Au4In2SnSb (Pmm2)

This crystal was modelled from Au4In3Sb (Pmm2; itself a constructed crystal) by replacing 33.3% of the In by Sn in an ordered pattern.

We optimised the atoms and lattice with plane-wave r2SCAN in our DFT code, keeping the symmetry. For comparison we relaxed it with PBEsol (our DFT code), the machine-learned potential PET-OMat-S and MS0 (VASP).

Computing times, on virtual CPUs of a shared AMD EPYC server
Method | k-points | One run
r2SCAN (our DFT code) | 10×9×4 | 2.7 min on 1 CPU
r2SCAN (GPAW) | 10×9×4 | not given
PBEsol (our DFT code) | 10×9×4 | 1.8 min on 1 CPU
MS0 (VASP) | 10×9×4 | not given
r2SCAN+D3(BJ)-ATM (our DFT code) | 10×9×4 | 1.8 min on 1 CPU
HSE06 (our DFT code) | 8×7×3 | 88 s on 6 CPUs
PET-OMat-S | n/a | under 1 s on 1 CPU
One run is the wall time to compute the 8-atom cell from scratch, at fixed geometry with those k-points, plus any analysis of its bands, orbitals and charges, which differs between methods.

A machine-learned potential finds that this structure, once disturbed, distorts and gains at least 8 meV per atom. MS0 is the first meta-GGA “made simple”. The density of states is a broadened average over interpolated bands, and can be 20% or more from the value at the Fermi level itself.

The crystal is orthorhombic (Pmm2). Its primitive cell in extended XYZ format, in Å:
8
Lattice="3.991 0 0 0 4.0837 0 0 0 10.7061" pbc="T T T"
Sn 0 0 7.822
In 0 2.042 4.798
In 1.996 0 2.543
Sb 1.996 2.042 10.192
Au 0 0 10.635
Au 0 2.042 2.012
Au 1.996 0 5.332
Au 1.996 2.042 7.38

Property | Method and value
Formation energy (eV/atom) | r2SCAN gives −0.140, PBEsol gives −0.166, PET-OMat-S gives −0.166, MS0 gives −0.226
Volume per atom (Å³) | r2SCAN gives 21.81, PBEsol gives 21.24, PET-OMat-S gives 22.48, MS0 gives 21.00
Density of states within 0.4 eV of E_F (states/eV per atom) | r2SCAN gives 0.36, PBEsol gives 0.38, MS0 gives 0.35

It has no band gap in r2SCAN. It has none in HSE06 either. BLYP in the program VASP disagrees on the volume per atom, giving 25.04 Å³.

At 0 K, PBEsol finds a vibration that is very soft or unstable.